Relaxed crystal structures

CuTaN2 (R-3m), relaxed in HSE06:
{"group": "R-3m", "cell": {"a": 3.141, "c": 17.422}, "sites": [["Cu", "3a", 0, 0, 0], ["Ta", "3b", 0, 0, 0.5], ["N", "6c", 0, 0, 0.1068]]}

Mg2AlTaN4 (P2/m), relaxed in HSE06:
{"group": "P2/m", "cell": {"a": 5.197, "b": 3.03, "c": 5.295, "beta": 109.21}, "sites": [["Ta", "1a", 0, 0, 0], ["Al", "1e", 0.5, 0.5, 0], ["Mg", "1f", 0, 0.5, 0.5], ["Mg", "1g", 0.5, 0, 0.5], ["N", "2m", 0.7392, 0, 0.2245], ["N", "2n", 0.2422, 0.5, 0.2318]]}

Mg2TaN3 (C2/c), relaxed in HSE06:
{"group": "C2/c", "cell": {"a": 5.383, "b": 9.17, "c": 5.328, "beta": 110.55}, "sites": [["Ta", "4e", 0, 0.0855, 0.25], ["Mg", "4e", 0, 0.4168, 0.25], ["Mg", "4e", 0, 0.7459, 0.25], ["N", "4d", 0.25, 0.25, 0.5], ["N", "8f", 0.2707, 0.5755, 0.4942]]}

Mg3WN4 (Fmm2), relaxed in HSE06:
{"group": "Fmm2", "cell": {"a": 8.514, "b": 6.192, "c": 6.29}, "sites": [["W", "4a", 0, 0, 0.03], ["Mg", "4a", 0, 0, 0.4899], ["Mg", "8b", 0.25, 0.25, 0.2339], ["N", "8c", 0, 0.2347, 0.2176], ["N", "8d", 0.2251, 0, -0.0288]]}

Mg3WN4 (I4/mmm), relaxed in HSE06:
{"group": "I4/mmm", "cell": {"a": 4.256, "c": 8.687}, "sites": [["W", "2a", 0, 0, 0], ["Mg", "2b", 0, 0, 0.5], ["Mg", "4d", 0, 0.5, 0.25], ["N", "4c", 0, 0.5, 0], ["N", "4e", 0, 0, 0.2247]]}

MgZnTaN3 (C2/m), relaxed in HSE06:
{"group": "C2/m", "cell": {"a": 5.331, "b": 9.295, "c": 5.326, "beta": 108.71}, "sites": [["Ta", "4g", 0, 0.1684, 0], ["Zn", "2b", 0, 0.5, 0], ["Zn", "2c", 0, 0, 0.5], ["Mg", "4h", 0, 0.6611, 0.5], ["N", "4i", 0.228, 0, 0.2388], ["N", "8j", 0.2507, 0.3215, 0.2328]]}

Mg2TaN3 (C2/c), relaxed in HSE06:
{"group": "C2/c", "cell": {"a": 10.926, "b": 6.155, "c": 5.673, "beta": 129.78}, "sites": [["Ta", "4e", 0, 0.0892, 0.25], ["Mg", "8f", 0.3358, 0.08, 0.2473], ["N", "4e", 0, 0.4, 0.25], ["N", "8f", 0.1554, 0.9315, 0.2361]]}
